Relaxed surfaces of Y2Si2O7 (P-1)

Miller indices refer to the conventional cell with roughly a = 6.6 Å, b = 6.6 Å, c = 12.0 Å, alpha = 86.0°, beta = 85.5°, gamma = 88.3°. A slab's termination, or an adsorbate's site, needn't be the most stable one. Unless it was free, the lattice is the bulk crystal's, which may come from another functional.

A (001) slab (28 O, 8 Si and 8 Y atoms), relaxed in r2SCAN with the first 20 atoms held:
44
Lattice="6.5441 0 0 0.1791 6.6396 0 0 0 26.3199" pbc="T T F"
O 3.042 2.969 10.712
O 0.791 5.288 10.75
Si 1.899 6.381 11.24
Si 4.416 2.471 11.374
Y 5.287 5.999 11.657
O 0.904 1.001 11.768
Y 1.117 3.232 11.9
O 5.384 3.638 11.938
O 2.973 5.647 12.228
O 4.262 1.36 12.532
O 0.674 4.879 13.577
O 0.62 2.014 14.171
O 2.947 3.338 14.205
O 4.982 6.115 14.179
Y 4.957 1.933 14.529
Y 2.713 5.598 14.462
Si 6.143 5.146 14.752
Si 1.922 2.365 15.015
O 2.877 1.095 15.448
O 5.49 3.896 15.522
O 3.525 0.518 7.653
O 5.245 2.98 7.988
O 0.056 0.468 8.219
O 2.502 4.737 8.212
Y 0.19 4.932 8.54
Y 3.046 2.444 8.568
Si 3.457 5.976 8.696
Si 6.122 1.868 8.808
O 0.833 2.8 9.324
O 4.779 5.402 9.507
O 2.545 0.215 9.916
O 5.133 1.573 10.161
O 0.514 5.981 15.864
O 1.493 3.109 16.405
O 5.492 1.421 16.775
O 3.044 5.182 16.809
Si 6.44 0.156 17.277
Y 3.349 0.579 17.623
Si 2.405 3.89 17.59
Y 5.866 3.617 17.67
O 1.206 0.653 18.027
O 5.484 5.873 18.012
O 3.63 2.908 18.061
O 1.214 4.145 18.623

A (100) slab (56 O, 16 Si and 16 Y atoms), relaxed in r2SCAN:
88
Lattice="6.6421 0 0 0.8376 12.0796 0 0 0 27.905" pbc="T T F"
O 1.531 2.74 6.911
O 3.868 1.089 7.567
Si 2.387 1.691 7.794
O 1.264 0.492 8.197
Y 1.388 4.436 8.39
O 5.759 3.903 8.453
O 3.444 5.502 8.472
O 2.691 9.932 8.615
Y 5.7 1.523 8.659
O 0.935 6.953 8.696
O 5.189 8.435 8.722
Y 3.009 7.796 9.01
O 2.518 2.633 9.121
Si 1.969 11.245 9.219
Si 4.696 4.828 9.276
O 6.981 11.267 9.386
Si 6.283 7.519 9.511
O 5.469 6.132 10.002
Y 5.008 10.408 10.098
O 4.459 1.055 10.617
O 4.237 4.003 10.598
O 1.294 4.39 10.637
O 2.837 11.538 10.598
O 0.234 1.954 10.71
O 6.659 8.429 10.825
O 3.659 8.82 10.927
Y 2.558 2.386 11.205
O 2.572 6.625 11.235
Si 5.66 1.498 11.644
Si 1.793 5.301 11.824
Si 3.422 7.758 12.095
Y 5.082 4.795 12.432
O 6.205 0.197 12.51
O 4.904 10.645 12.483
O 4.708 7.032 12.716
O 5.053 2.509 12.774
O 2.763 4.473 12.837
O 0.556 5.819 12.76
Y 2.616 10.971 12.797
Y 6.665 8.087 13.025
O 2.339 1.067 13.142
O 2.486 8.445 13.211
Si 6.103 11.245 13.397
O 7.235 10.117 13.628
O 0.774 2.937 14.277
Si 1.907 1.809 14.508
O 5.524 4.61 14.694
O 5.67 11.987 14.763
Y 1.344 4.967 14.88
Y 5.393 2.084 15.108
O 0.811 7.236 15.145
O 5.246 8.581 15.068
O 2.956 10.545 15.131
O 3.301 6.022 15.189
O 0.967 0.778 15.395
O 3.105 2.409 15.422
Y 2.927 8.259 15.473
Si 4.588 5.297 15.81
Si 6.216 7.753 16.081
Si 2.349 11.556 16.261
O 5.437 6.429 16.67
Y 5.451 10.669 16.7
O 4.35 4.234 16.978
O 1.35 4.625 17.08
O 1.133 11.101 17.195
O 5.172 1.517 17.307
O 6.715 8.664 17.268
O 3.772 9.051 17.307
O 3.55 12 17.288
Y 3.001 2.647 17.807
O 2.54 6.922 17.903
Si 1.726 5.536 18.394
O 1.028 1.788 18.519
Si 3.313 8.226 18.629
Si 6.04 1.809 18.686
O 5.491 10.421 18.784
Y 5 5.259 18.895
O 2.82 4.619 19.183
O 0.432 6.101 19.209
Y 2.309 11.532 19.246
O 5.318 3.122 19.29
O 4.565 7.552 19.433
Y 6.621 8.618 19.515
O 2.25 9.151 19.452
O 5.907 0.483 19.708
Si 5.622 11.363 20.111
O 4.141 11.965 20.338
O 6.478 10.314 20.994

A (010) slab (56 O, 16 Si and 16 Y atoms), relaxed in r2SCAN with the first 36 atoms held:
88
Lattice="6.5441 0 0 -0.6223 12.0927 0 0 0 28.7297" pbc="T T F"
Y 6.407 1.067 12.082
O 4.578 3.374 12.133
Y 1.647 6.956 12.21
O -0.275 10.681 12.152
O 3.861 11.956 12.265
O 1.908 9.182 12.41
O 6.038 5.579 12.508
O 3.917 7.204 12.745
Si 3.108 0.49 12.806
Y 4.221 9.728 12.8
Si 5.603 4.116 13.159
Si 0.833 10.118 13.209
O 0.36 3.25 13.452
Y 2.568 3.602 13.557
O 1.765 11.387 13.71
O 3.263 1.57 13.994
O 0.077 0.784 14.3
O 1.99 5.828 14.274
O 0.017 9.505 14.43
O 4.648 4.461 14.455
O 3.375 8.719 14.736
O 4.251 10.995 15.019
Y 4.07 6.687 15.173
O -0.266 7.039 15.277
Si 5.805 0.171 15.52
Si 1.035 6.173 15.571
Y 2.417 0.561 15.929
Si 3.53 9.799 15.924
O 2.721 3.085 15.985
O 0.6 4.71 16.221
O 4.73 1.107 16.32
Y 4.991 3.333 16.52
O 2.155 10.425 16.465
O 2.061 6.915 16.596
Y 0.231 9.223 16.647
O -0.253 11.701 16.578
O 2.22 6.406 7.853
O 3.136 9.244 7.862
O 0.482 1.342 7.982
O 4.389 11.497 8.21
O -0.274 7.665 8.592
Y 3.915 7.492 8.655
Si 5.837 0.671 8.822
Si 1.041 6.745 8.873
Si 3.463 10.361 8.947
Y 2.168 1.137 9.375
O 4.632 1.659 9.358
O 2.659 3.431 9.494
O 0.526 5.252 9.52
O 2.067 10.991 9.544
Y 4.829 3.778 9.967
O 0.169 0.044 10.081
O 1.828 7.589 10.081
Y 0.194 9.626 10.117
O 4.388 9.58 10.116
Si 1.44 4.107 10.313
O 4.487 6.05 10.393
O 0.325 2.944 10.584
O 6.109 7.95 11.622
O 2.137 1.137 11.701
O 2.058 4.781 11.657
Si 5.082 6.706 11.735
Si 1.556 3.583 16.994
O 4.502 9.152 17.029
O 0.529 2.339 17.107
O 4.58 5.509 17.073
O -0.231 7.346 18.145
O 2.151 4.239 18.337
Si 5.198 6.183 18.417
O 2.251 0.709 18.614
Y 6.444 0.663 18.613
O 4.81 2.7 18.649
O -0.075 10.245 18.649
Y 1.81 6.511 18.763
O 6.112 5.037 19.21
O 3.979 6.858 19.236
O 3.949 11.39 19.185
O 2.006 8.63 19.372
Y 4.47 9.152 19.355
Si 2.553 12.021 19.783
Si 5.597 3.545 19.856
Si 0.801 9.618 19.908
O 0.368 2.624 20.138
Y 2.723 2.797 20.075
O 1.627 10.885 20.52
O -0.388 8.948 20.748
O 3.503 1.045 20.868
O 4.418 3.883 20.877
